Relaxed point defects in CaGa2O4 (Pnma)

Each is one defect in a periodic cell, named by the atoms that it adds and removes. Nearby atoms may have rearranged, and its site needn't be the most stable one. Unless it was free, the lattice is the bulk crystal's, which may come from another functional.

Mg in place of one Ga atom (Ca16Ga31MgO64, charge -1), relaxed in r2SCAN:
112
Lattice="-9.1143 -5.9678 0 9.1143 -5.9678 0 0 -5.9678 10.5643" pbc="T T T"
O 1.077 -9.696 0.227
O -8.038 -6.713 0.227
O 1.071 -6.71 0.235
O 1.071 -3.73 0.236
O 3.81 -9.697 0.767
O -5.304 -6.713 0.767
O 3.81 -6.71 0.762
O 3.81 -3.731 0.762
Ga -0.75 -9.708 1.1
Ga -0.751 -6.714 1.099
Ga 8.363 -6.702 1.101
Ga -0.752 -3.726 1.1
Ga -3.966 -8.207 1.18
Ga 5.148 -8.203 1.18
Ga -3.977 -5.221 1.181
Ga 5.149 -5.221 1.185
Ca -6.901 -8.204 1.644
Ca 2.214 -8.203 1.643
Ca 2.21 -5.222 1.64
Ca 2.185 -11.19 1.675
O -2.699 -9.697 1.691
O -2.695 -6.711 1.695
O 6.415 -6.713 1.692
O -2.695 -3.73 1.695
O -0.269 -11.189 2.247
O -0.243 -8.201 2.278
O -0.243 -5.221 2.283
O -0.243 -2.241 2.279
O -4.773 -8.218 2.995
O 4.342 -8.193 2.996
O -4.786 -5.221 2.996
O 4.318 -5.221 2.995
O 1.911 -9.639 3.546
O -7.205 -6.772 3.548
Ca -2.339 -8.206 3.65
O 1.866 -6.704 3.583
Ca -2.345 -5.221 3.645
O 1.866 -3.737 3.583
Ca -2.287 -11.188 3.656
Ca 6.775 -8.204 3.651
Mg 0.612 -11.188 4.115
Ga -8.523 -8.173 4.102
Ga 0.593 -8.238 4.101
Ga 0.591 -5.22 4.105
Ga -5.304 -9.7 4.181
Ga 3.793 -9.688 4.171
Ga -5.321 -6.723 4.169
Ga 3.811 -6.71 4.181
O -0.764 -12.727 4.533
O -0.764 -9.65 4.531
O -0.74 -6.706 4.515
O -0.741 -3.737 4.516
O 5.626 -9.697 5.048
O -3.488 -6.713 5.047
O -3.487 -9.702 5.052
O 5.627 -6.707 5.052
O -5.631 -11.189 5.519
O 3.48 -11.189 5.51
O -5.625 -8.211 5.52
O 3.49 -8.199 5.52
O 0.755 -14.182 6.055
O 0.733 -11.188 6.128
O 0.756 -8.195 6.053
O 0.748 -5.221 6.051
Ga -0.577 -12.663 6.448
Ga -3.806 -11.188 6.381
Ga 5.3 -11.189 6.374
Ga -0.576 -9.712 6.446
Ga -3.805 -8.205 6.379
Ga 5.309 -8.204 6.38
Ga 8.53 -9.691 6.456
Ga -0.584 -6.719 6.455
Ca 2.332 -12.675 6.913
Ca -6.768 -9.698 6.919
Ca 2.333 -9.702 6.913
Ca 2.347 -6.713 6.919
O -1.865 -14.176 6.989
O -1.879 -11.189 6.995
O -1.865 -8.202 6.988
O -1.864 -5.222 6.977
O -4.32 -12.682 7.572
O 4.795 -12.679 7.568
O -4.32 -9.695 7.572
O 4.795 -9.699 7.568
O 0.244 -15.665 8.275
O 0.227 -12.694 8.296
O 0.227 -9.683 8.295
O 0.244 -6.713 8.275
O 2.695 -14.171 8.866
Ca -2.209 -12.682 8.922
O -6.418 -11.188 8.863
O 2.691 -11.188 8.866
Ca -2.21 -9.695 8.921
Ca 6.902 -9.696 8.921
O 2.695 -8.206 8.866
Ca -2.213 -6.714 8.921
Ga -5.146 -12.679 9.389
Ga 3.967 -12.679 9.385
Ga -5.146 -9.695 9.39
Ga 3.968 -9.697 9.385
Ga 0.747 -14.176 9.469
Ga -8.364 -11.189 9.463
Ga 0.742 -11.188 9.46
Ga 0.747 -8.201 9.47
O -3.813 -14.173 9.799
O -3.813 -11.188 9.8
O 5.3 -11.189 9.799
O -3.813 -8.204 9.799
O -1.077 -14.177 10.331
O -1.078 -11.188 10.33
O 8.038 -11.189 10.296
O -1.078 -8.201 10.331

Mg in place of one Ga atom (Ca16Ga31MgO64, charge +1), loosely relaxed in r2SCAN:
112
Lattice="-9.1143 -5.9678 0 9.1143 -5.9678 0 0 -5.9678 10.5643" pbc="T T T"
O 1.058 -9.69 0.221
O -8.056 -6.714 0.222
O 1.051 -6.707 0.198
O 1.051 -3.728 0.199
O 3.816 -9.692 0.783
O -5.3 -6.711 0.784
O 3.813 -6.701 0.785
O 3.81 -3.734 0.786
Ga -0.758 -9.703 1.099
Ga -0.763 -6.712 1.104
Ga 8.356 -6.701 1.101
Ga -0.763 -3.724 1.104
Ga -3.963 -8.209 1.183
Ga 5.153 -8.197 1.186
Ga -3.986 -5.218 1.192
Ga 5.157 -5.217 1.203
Ca 2.188 -11.184 1.619
Ca -6.914 -8.216 1.605
Ca 2.201 -8.188 1.605
Ca 2.202 -5.22 1.631
O -2.695 -9.689 1.697
O -2.705 -6.704 1.706
O 6.419 -6.713 1.696
O -2.703 -3.733 1.707
O -0.295 -11.186 2.237
O -0.271 -8.202 2.295
O -0.25 -5.218 2.276
O -0.272 -2.235 2.296
O -4.749 -8.238 2.999
O 4.367 -8.167 3
O -4.83 -5.219 3.031
O 4.332 -5.218 3.009
O 1.908 -9.601 3.457
O -7.209 -6.805 3.456
O 1.857 -6.694 3.581
Ca -2.373 -5.22 3.64
O 1.856 -3.742 3.58
Ca -2.283 -11.186 3.67
Ca -2.337 -8.206 3.657
Ca 6.776 -8.199 3.658
Mg 0.638 -11.186 3.989
Ga 3.746 -9.626 4.096
Ga -8.497 -8.178 4.097
Ga 0.619 -8.225 4.096
Ga -5.371 -6.781 4.098
Ga 0.575 -5.218 4.086
Ga -5.309 -9.711 4.176
Ga 3.807 -6.694 4.176
O -0.775 -6.707 4.527
O -0.776 -3.733 4.528
O -0.684 -12.654 4.61
O -0.682 -9.721 4.609
O 5.504 -9.774 5.083
O -3.468 -9.684 5.069
O 5.646 -6.722 5.07
O -3.611 -6.635 5.082
O -5.618 -11.186 5.519
O 3.078 -11.192 5.457
O -5.651 -8.22 5.507
O 3.464 -8.187 5.507
O 1.577 -11.187 5.739
O 0.748 -5.217 6.036
O 0.74 -14.201 6.057
O 0.742 -8.171 6.057
Ga -3.803 -11.186 6.378
Ga -3.855 -8.197 6.382
Ga 5.26 -8.21 6.382
Ga -0.696 -12.821 6.478
Ga 5.416 -11.189 6.464
Ga 8.547 -9.72 6.457
Ga -0.695 -9.552 6.476
Ga -0.565 -6.684 6.456
Ca -6.768 -9.721 6.92
Ca 2.345 -6.682 6.919
O -1.913 -14.227 6.995
Ca 2.375 -12.794 7.043
O -1.791 -11.186 6.953
Ca 2.377 -9.582 7.042
O -1.912 -8.146 6.993
O -1.843 -5.219 7.012
O -4.313 -12.678 7.576
O 4.759 -12.655 7.569
O -4.313 -9.697 7.576
O 4.759 -9.721 7.569
O 0.244 -12.653 8.198
O 0.244 -9.719 8.197
O 0.241 -15.658 8.269
O 0.241 -6.715 8.269
O 2.693 -14.182 8.904
O -6.425 -11.186 8.872
O 2.686 -11.187 8.89
O 2.694 -8.19 8.904
Ca -2.244 -12.674 8.955
Ca -2.244 -9.697 8.954
Ca 6.905 -9.691 8.954
Ca -2.21 -6.715 8.953
Ga -5.157 -12.673 9.406
Ga 3.972 -12.667 9.429
Ga -5.158 -9.696 9.405
Ga 3.972 -9.706 9.431
Ga 0.734 -14.178 9.466
Ga -8.377 -11.186 9.464
Ga 0.731 -11.186 9.455
Ga 0.734 -8.194 9.466
O -3.824 -14.177 9.801
O -3.826 -11.185 9.808
O 5.301 -11.187 9.809
O -3.823 -8.195 9.804
O -1.081 -14.157 10.316
O -1.084 -11.186 10.313
O 8.033 -11.187 10.294
O -1.081 -8.215 10.317

Mg in place of one Ga atom (Ca16Ga31MgO64, charge +3), loosely relaxed in r2SCAN:
112
Lattice="-9.1143 -5.9678 0 9.1143 -5.9678 0 0 -5.9678 10.5643" pbc="T T T"
O 1.059 -9.679 0.224
O -8.05 -6.71 0.235
O 1.052 -6.702 0.193
O 1.056 -3.722 0.196
O 3.824 -9.691 0.798
O -5.309 -6.712 0.791
O 3.812 -6.694 0.786
O 3.802 -3.733 0.775
Ga -0.77 -9.686 1.071
Ga -0.755 -6.703 1.105
Ga 8.344 -6.693 1.082
Ga -0.749 -3.717 1.113
Ga -3.956 -8.208 1.16
Ga 5.152 -8.188 1.177
Ga -3.971 -5.219 1.186
Ga 5.148 -5.213 1.191
Ca 2.203 -11.146 1.567
Ca -6.909 -8.236 1.568
Ca 2.196 -8.173 1.603
Ca 2.204 -5.221 1.63
O -2.704 -9.681 1.688
O -2.707 -6.703 1.716
O 6.419 -6.714 1.698
O -2.692 -3.722 1.716
O -0.318 -11.177 2.194
O -0.262 -8.199 2.301
O -0.235 -5.203 2.291
O -0.204 -2.196 2.327
O -4.796 -8.239 2.973
O 4.359 -8.156 2.994
O -4.84 -5.237 3.04
O 4.326 -5.204 3.011
O 1.881 -9.606 3.498
Ca -2.294 -8.216 3.639
O 1.867 -6.676 3.583
Ca -2.329 -5.21 3.623
O 1.841 -3.681 3.606
Ca -2.375 -11.188 3.657
Ca 6.731 -8.194 3.651
O 1.947 -12.596 3.833
Mg 0.431 -10.992 3.899
Ga 3.755 -9.601 4.072
Ga 0.623 -8.164 4.112
Ga -5.078 -6.805 4.12
Ga 0.59 -5.221 4.102
Ga -5.317 -9.707 4.191
Ga -8.625 -8.278 4.159
Ga 3.799 -6.684 4.18
O -0.744 -6.702 4.538
O -0.66 -12.61 4.616
O -0.743 -9.674 4.641
O -0.812 -3.734 4.554
O 1.783 -11.838 5.088
O 5.478 -9.802 5.078
O -3.482 -9.674 5.07
O -3.47 -6.653 5.101
O 5.635 -6.728 5.075
O 3.078 -11.22 5.44
O -5.625 -11.177 5.516
O -5.609 -8.161 5.499
O 3.451 -8.201 5.501
O 0.752 -5.211 6.043
O 0.724 -14.205 6.073
O 0.743 -8.2 6.065
Ga -3.817 -11.189 6.393
Ga -3.832 -8.216 6.419
Ga 5.239 -8.214 6.392
Ga -0.743 -12.822 6.488
Ga 5.472 -11.185 6.484
Ga 8.549 -9.728 6.497
Ga -0.754 -9.54 6.509
Ga -0.558 -6.684 6.474
Ca -6.762 -9.722 6.925
Ca 2.35 -6.681 6.928
O -1.932 -14.233 6.993
O -1.818 -11.184 6.959
Ca 2.347 -9.595 7.036
O -1.917 -8.137 7.031
O -1.823 -5.216 7.039
Ca 2.385 -12.813 7.104
O 4.721 -9.736 7.547
O -4.331 -12.679 7.575
O 4.759 -12.644 7.551
O -4.321 -9.701 7.585
O 0.253 -12.633 8.172
O 0.252 -9.74 8.179
O 0.248 -15.649 8.28
O 0.248 -6.72 8.272
O 2.698 -14.181 8.907
O -6.429 -11.185 8.882
O 2.674 -11.192 8.865
O 2.683 -8.204 8.882
Ca -2.257 -12.669 8.965
Ca -2.254 -9.7 8.99
Ca 6.897 -9.686 8.963
Ca -2.207 -6.711 8.965
Ga -5.169 -12.675 9.404
Ga 3.983 -12.663 9.435
Ga -5.164 -9.699 9.412
Ga 3.962 -9.71 9.417
Ga 0.735 -14.174 9.47
Ga -8.38 -11.184 9.461
Ga 0.726 -11.186 9.462
Ga 0.737 -8.191 9.462
O -3.837 -14.176 9.788
O -3.834 -11.189 9.813
O 5.292 -11.183 9.801
O -3.827 -8.193 9.802
O -1.084 -14.146 10.318
O -1.081 -11.183 10.328
O 8.032 -11.183 10.281
O -1.071 -8.215 10.341

Mg in place of one Ga atom (Ca16Ga31MgO64, atomic moments summing to 0.9 μB), relaxed in r2SCAN:
112
Lattice="-9.1143 -5.9678 0 9.1143 -5.9678 0 0 -5.9678 10.5643" pbc="T T T"
O 1.075 -9.698 0.232
O -8.039 -6.712 0.232
O 1.071 -6.712 0.234
O 1.071 -3.728 0.234
O 3.81 -9.696 0.77
O -5.303 -6.713 0.769
O 3.812 -6.709 0.766
O 3.812 -3.731 0.765
Ga -0.752 -9.704 1.101
Ga -0.751 -6.714 1.102
Ga 8.362 -6.703 1.101
Ga -0.751 -3.727 1.102
Ga -3.966 -8.207 1.177
Ga 5.147 -8.204 1.177
Ga -3.976 -5.221 1.182
Ga 5.15 -5.22 1.18
Ca -6.9 -8.204 1.643
Ca 2.214 -8.205 1.643
Ca 2.213 -5.22 1.636
Ca 2.193 -11.189 1.671
O -2.697 -9.695 1.69
O -2.694 -6.71 1.694
O 6.417 -6.714 1.691
O -2.694 -3.731 1.694
O -0.271 -11.188 2.256
O -0.245 -8.203 2.285
O -0.242 -5.22 2.286
O -0.245 -2.238 2.286
O -4.77 -8.216 2.997
O 4.345 -8.193 2.998
O -4.789 -5.221 2.999
O 4.328 -5.221 2.999
Ca -2.295 -11.186 3.64
O 1.903 -9.635 3.557
Ca -2.342 -8.195 3.639
Ca 6.772 -8.214 3.638
O -7.214 -6.773 3.557
O 1.867 -6.701 3.583
Ca -2.347 -5.221 3.646
O 1.867 -3.739 3.584
Mg 0.623 -11.185 4.111
Ga -8.517 -8.185 4.102
Ga 0.598 -8.223 4.1
Ga 0.592 -5.22 4.103
Ga -5.307 -9.699 4.169
Ga 3.795 -9.689 4.169
Ga -5.321 -6.723 4.168
Ga 3.807 -6.711 4.169
O -0.777 -12.715 4.546
O -0.775 -9.659 4.547
O -0.738 -6.709 4.521
O -0.739 -3.733 4.521
O -3.471 -9.702 5.058
O 5.624 -9.697 5.051
O -3.492 -6.712 5.051
O 5.644 -6.706 5.059
O -5.615 -11.188 5.512
O 3.467 -11.189 5.507
O -5.62 -8.222 5.515
O 3.495 -8.186 5.515
O 0.756 -5.221 6.048
O 0.752 -14.172 6.055
O 0.716 -11.188 6.147
O 0.753 -8.204 6.054
Ga -3.798 -11.186 6.402
Ga 5.301 -11.188 6.378
Ga -3.803 -8.199 6.39
Ga 5.311 -8.209 6.39
Ga -0.595 -12.677 6.466
Ga -0.597 -9.699 6.465
Ga 8.531 -9.696 6.461
Ga -0.584 -6.715 6.461
Ca 2.345 -12.68 6.921
Ca -6.767 -9.696 6.925
Ca 2.346 -9.698 6.921
Ca 2.348 -6.714 6.925
O -1.865 -14.177 6.992
O -1.879 -11.188 7.004
O -1.865 -8.2 6.993
O -1.861 -5.221 6.977
O -4.32 -12.683 7.571
O 4.791 -12.676 7.568
O -4.321 -9.692 7.572
O 4.792 -9.7 7.568
O 0.245 -15.664 8.277
O 0.231 -12.687 8.295
O 0.23 -9.689 8.295
O 0.244 -6.714 8.276
O 2.693 -14.171 8.868
Ca -2.217 -12.681 8.937
O -6.42 -11.188 8.863
O 2.688 -11.188 8.866
Ca -2.218 -9.696 8.937
Ca 6.901 -9.698 8.926
O 2.693 -8.205 8.867
Ca -2.214 -6.712 8.926
Ga -5.149 -12.678 9.392
Ga 3.967 -12.678 9.389
Ga -5.149 -9.695 9.393
Ga 3.967 -9.696 9.388
Ga 0.753 -14.18 9.473
Ga -8.363 -11.189 9.465
Ga 0.749 -11.188 9.47
Ga 0.753 -8.197 9.474
O -3.816 -14.173 9.799
O -3.818 -11.188 9.802
O 5.297 -11.188 9.798
O -3.817 -8.202 9.799
O -1.073 -14.174 10.331
O -1.074 -11.188 10.333
O 8.039 -11.189 10.304
O -1.074 -8.203 10.332

Mg in place of one Ga atom (Ca16Ga31MgO64, charge +2, atomic moments summing to 0.9 μB), loosely relaxed in r2SCAN:
112
Lattice="-9.1143 -5.9678 0 9.1143 -5.9678 0 0 -5.9678 10.5643" pbc="T T T"
O 1.065 -9.709 0.235
O 1.019 -6.751 0.308
O -8.027 -6.69 0.268
O 1.11 -3.667 0.306
O -5.29 -6.704 0.748
O 3.811 -9.699 0.759
O 3.8 -6.693 0.753
O 3.824 -3.725 0.751
Ga -0.757 -9.732 1.116
Ga 8.345 -6.683 1.148
Ga -0.705 -3.632 1.109
Ga -3.948 -8.208 1.155
Ga 5.147 -8.19 1.18
Ga -0.689 -6.86 1.23
Ga -3.963 -5.207 1.157
Ga 5.143 -5.218 1.178
O -2.647 -6.702 1.637
O -2.656 -3.731 1.63
Ca 2.218 -11.18 1.663
O -2.69 -9.696 1.698
Ca -6.859 -8.188 1.682
Ca 2.226 -8.214 1.652
O 6.41 -6.706 1.717
Ca 2.219 -5.213 1.662
O -0.304 -5.226 2.173
O -0.233 -11.197 2.308
O -0.226 -8.29 2.341
O -0.237 -2.204 2.325
O -4.778 -8.204 2.981
O 4.321 -8.214 2.983
O -4.771 -5.223 2.976
O 4.305 -5.226 2.99
O 1.871 -12.679 3.609
Ca -2.358 -11.206 3.65
O 1.87 -9.714 3.623
O 1.844 -6.731 3.592
Ca -2.341 -5.229 3.621
O 1.85 -3.749 3.581
Ca -2.353 -8.225 3.65
Ca 6.779 -8.212 3.653
Ga 0.593 -11.204 4.129
Ga -8.514 -8.214 4.117
Ga 0.607 -8.243 4.15
Ga 0.594 -5.241 4.126
Ga -5.312 -9.709 4.171
Ga 3.826 -9.704 4.169
Ga -5.295 -6.711 4.169
Ga 3.805 -6.724 4.176
O -0.726 -12.684 4.542
O -0.755 -9.722 4.489
O -0.714 -6.742 4.51
O -0.726 -3.767 4.505
O -3.499 -9.705 5.047
O 5.641 -9.709 5.035
O -3.476 -6.717 5.028
O 5.622 -6.729 5.04
O -5.648 -11.206 5.5
O 3.497 -11.202 5.501
O -5.645 -8.209 5.486
O 3.479 -8.214 5.5
O 0.748 -14.202 6.049
O 0.712 -11.158 6.119
O 0.695 -8.302 6.148
O 0.741 -5.261 6.07
Ga -3.84 -8.199 6.342
Ga -3.848 -11.206 6.361
Ga 5.328 -11.198 6.374
Ga -0.706 -9.749 6.381
Ga 5.317 -8.207 6.371
Ga -0.587 -12.713 6.475
Ga 8.524 -9.725 6.46
Ga -0.594 -6.735 6.469
Ca 2.352 -12.699 6.911
O -1.91 -11.202 6.94
Ca -6.777 -9.717 6.91
Ca 2.418 -9.721 6.873
O -1.882 -8.219 6.933
Ca 2.339 -6.743 6.927
O -1.863 -14.186 6.971
O -1.854 -5.242 6.98
O -4.399 -9.694 7.545
O 4.824 -9.692 7.55
O -4.329 -12.688 7.563
O 4.823 -12.697 7.551
O 0.228 -15.694 8.284
O 0.242 -12.752 8.26
O 0.232 -6.766 8.313
O -0.117 -9.855 8.597
O 2.816 -11.185 8.787
Ca -2.447 -9.558 8.779
O 2.679 -14.168 8.877
Ca -2.179 -12.638 8.891
O -6.424 -11.209 8.874
Ca 6.914 -9.672 8.919
O 2.655 -8.247 8.851
Ca -2.192 -6.677 8.933
Ga -5.128 -12.681 9.373
Ga 3.995 -12.666 9.368
Ga -5.217 -9.694 9.397
Ga 3.997 -9.7 9.367
Ga 0.738 -14.193 9.462
Mg 1.017 -11.312 9.498
Ga -8.358 -11.198 9.461
Ga 0.786 -8.178 9.577
O -0.837 -10.697 9.663
O -3.811 -14.16 9.774
O -3.775 -11.174 9.789
O 5.347 -11.18 9.804
O -3.842 -8.166 9.81
O 8.049 -11.181 10.349
O -1.081 -14.149 10.356
O -1.073 -8.131 10.383

Mg in place of one Ga atom (Ca16Ga31MgO64, charge +3), loosely relaxed in HSE06:
112
Lattice="-9.1143 -5.9678 0 9.1143 -5.9678 0 0 -5.9678 10.5643" pbc="T T T"
O 1.059 -9.679 0.223
O -8.051 -6.711 0.238
O 1.05 -6.705 0.189
O 1.055 -3.724 0.193
O 3.824 -9.693 0.791
O -5.31 -6.712 0.786
O 3.808 -6.694 0.784
O 3.799 -3.731 0.773
Ga -0.771 -9.685 1.072
Ga -0.755 -6.704 1.107
Ga 8.343 -6.692 1.085
Ga -0.748 -3.718 1.113
Ga -3.951 -8.207 1.161
Ga 5.154 -8.188 1.173
Ga -3.968 -5.22 1.18
Ga 5.147 -5.211 1.193
Ca 2.211 -11.144 1.559
Ca -6.909 -8.24 1.562
Ca 2.195 -8.176 1.604
Ca 2.203 -5.223 1.623
O -2.707 -9.681 1.683
O -2.708 -6.701 1.712
O 6.414 -6.714 1.695
O -2.693 -3.723 1.712
O -0.329 -11.173 2.192
O -0.261 -8.198 2.304
O -0.233 -5.202 2.287
O -0.203 -2.196 2.329
O -4.788 -8.241 2.975
O 4.358 -8.157 2.995
O -4.838 -5.235 3.04
O 4.319 -5.203 3.014
O 1.888 -9.595 3.5
Ca -2.282 -8.22 3.641
O 1.868 -6.672 3.586
Ca -2.329 -5.208 3.622
O 1.839 -3.682 3.606
Ca -2.382 -11.192 3.67
Ca 6.725 -8.194 3.651
O 1.967 -12.568 3.861
Mg 0.426 -10.995 3.901
Ga 3.758 -9.6 4.068
Ga 0.637 -8.161 4.118
Ga -5.058 -6.807 4.115
Ga 0.594 -5.226 4.099
Ga -5.315 -9.706 4.195
Ga -8.633 -8.293 4.16
Ga 3.8 -6.681 4.18
O -0.738 -6.703 4.537
O -0.671 -12.626 4.62
O -0.817 -3.735 4.555
O -0.736 -9.676 4.652
O 1.796 -11.836 5.089
O 5.47 -9.802 5.077
O -3.478 -9.673 5.069
O 5.63 -6.727 5.071
O -3.465 -6.649 5.092
O 3.026 -11.236 5.447
O -5.624 -11.177 5.52
O -5.601 -8.164 5.507
O 3.452 -8.199 5.507
O 0.75 -5.212 6.042
O 0.727 -14.221 6.068
O 0.753 -8.193 6.065
Ga -3.819 -11.188 6.396
Ga -3.834 -8.216 6.422
Ga 5.233 -8.21 6.393
Ga -0.754 -12.823 6.486
Ga 5.482 -11.181 6.483
Ga 8.552 -9.727 6.498
Ga -0.764 -9.541 6.512
Ga -0.549 -6.687 6.469
Ca -6.763 -9.728 6.917
Ca 2.351 -6.677 6.925
O -1.933 -14.229 6.992
O -1.827 -11.185 6.962
Ca 2.353 -9.583 7.046
O -1.916 -8.141 7.026
O -1.819 -5.218 7.03
Ca 2.385 -12.825 7.111
O 4.766 -12.64 7.549
O 4.73 -9.731 7.549
O -4.335 -12.679 7.573
O -4.324 -9.699 7.583
O 0.255 -12.637 8.158
O 0.256 -9.739 8.167
O 0.247 -15.651 8.282
O 0.248 -6.722 8.275
O 2.7 -14.18 8.906
O -6.43 -11.185 8.885
O 2.674 -11.189 8.863
O 2.685 -8.203 8.882
Ca -2.258 -12.667 8.969
Ca -2.256 -9.701 8.997
Ca 6.893 -9.682 8.964
Ca -2.208 -6.713 8.964
Ga -5.172 -12.674 9.405
Ga 3.984 -12.658 9.438
Ga -5.167 -9.698 9.41
Ga 3.964 -9.711 9.42
Ga 0.733 -14.178 9.47
Ga -8.385 -11.184 9.46
Ga 0.72 -11.189 9.452
Ga 0.738 -8.19 9.464
O -3.838 -14.173 9.795
O -3.836 -11.187 9.813
O 5.292 -11.181 9.807
O -3.828 -8.189 9.803
O -1.082 -14.147 10.317
O -1.081 -11.183 10.326
O 8.031 -11.182 10.275
O -1.069 -8.214 10.342

Mg in place of one Ga atom (Ca16Ga31MgO64, charge +1), loosely relaxed in HSE06:
112
Lattice="-9.1143 -5.9678 0 9.1143 -5.9678 0 0 -5.9678 10.5643" pbc="T T T"
O 1.057 -9.691 0.22
O -8.057 -6.715 0.22
O 1.048 -6.709 0.197
O 1.048 -3.728 0.197
O 3.816 -9.694 0.777
O -5.299 -6.712 0.777
O 3.81 -6.702 0.783
O 3.81 -3.736 0.783
Ga -0.756 -9.705 1.105
Ga -0.763 -6.713 1.107
Ga 8.358 -6.699 1.105
Ga -0.762 -3.724 1.107
Ga -3.958 -8.21 1.181
Ga 5.156 -8.196 1.182
Ga -3.986 -5.219 1.185
Ga 5.16 -5.218 1.206
Ca 2.194 -11.186 1.61
Ca -6.914 -8.215 1.602
Ca 2.201 -8.19 1.602
Ca 2.201 -5.219 1.625
O -2.694 -9.691 1.696
O -2.708 -6.704 1.705
O 6.42 -6.714 1.696
O -2.707 -3.734 1.705
O -0.295 -11.186 2.24
O -0.273 -8.203 2.299
O -0.252 -5.219 2.273
O -0.273 -2.234 2.299
O -4.745 -8.24 2.999
O 4.368 -8.165 3
O -4.84 -5.219 3.029
O 4.331 -5.218 3.011
O 1.913 -9.589 3.46
O -7.201 -6.814 3.46
O 1.854 -6.692 3.584
Ca -2.379 -5.219 3.643
O 1.854 -3.746 3.584
Ca -2.277 -11.186 3.685
Ca -2.334 -8.204 3.661
Ca 6.78 -8.2 3.661
Mg 0.64 -11.186 4.002
Ga 3.747 -9.621 4.089
Ga -8.489 -8.179 4.102
Ga 0.624 -8.225 4.102
Ga -5.367 -6.784 4.09
Ga 0.573 -5.219 4.085
Ga -5.306 -9.713 4.173
Ga 3.807 -6.691 4.173
O -0.779 -6.702 4.531
O -0.778 -3.734 4.53
O -0.68 -12.66 4.618
O -0.681 -9.712 4.619
O 5.497 -9.771 5.078
O -3.467 -9.682 5.068
O 5.646 -6.72 5.068
O -3.617 -6.632 5.079
O -5.616 -11.187 5.52
O 3.048 -11.187 5.467
O -5.649 -8.224 5.508
O 3.464 -8.182 5.508
O 1.603 -11.188 5.744
O 0.748 -5.219 6.036
O 0.744 -14.209 6.056
O 0.744 -8.164 6.056
Ga -3.806 -11.186 6.378
Ga -3.862 -8.196 6.384
Ga 5.253 -8.207 6.381
Ga -0.705 -12.826 6.481
Ga 5.427 -11.185 6.459
Ga 8.554 -9.72 6.454
Ga -0.705 -9.548 6.482
Ga -0.561 -6.685 6.454
Ca -6.767 -9.722 6.915
Ca 2.347 -6.683 6.914
O -1.914 -14.226 6.99
Ca 2.377 -12.79 7.045
O -1.795 -11.188 6.952
Ca 2.376 -9.586 7.043
O -1.913 -8.149 6.991
O -1.841 -5.219 7.005
O -4.314 -12.677 7.573
O 4.763 -12.65 7.568
O -4.314 -9.696 7.574
O 4.763 -9.72 7.567
O 0.244 -12.656 8.192
O 0.245 -9.718 8.192
O 0.242 -15.658 8.27
O 0.242 -6.716 8.27
O 2.694 -14.182 8.901
O -6.425 -11.187 8.87
O 2.687 -11.186 8.893
O 2.695 -8.192 8.899
Ca -2.246 -12.673 8.96
Ca -2.245 -9.699 8.96
Ca 6.904 -9.691 8.956
Ca -2.209 -6.715 8.955
Ga -5.161 -12.676 9.404
Ga 3.973 -12.663 9.432
Ga -5.162 -9.696 9.404
Ga 3.974 -9.708 9.432
Ga 0.731 -14.18 9.467
Ga -8.382 -11.186 9.462
Ga 0.727 -11.187 9.452
Ga 0.732 -8.193 9.467
O -3.824 -14.178 9.804
O -3.83 -11.186 9.805
O 5.301 -11.186 9.815
O -3.825 -8.194 9.804
O -1.079 -14.157 10.317
O -1.084 -11.186 10.311
O 8.034 -11.186 10.291
O -1.079 -8.215 10.317
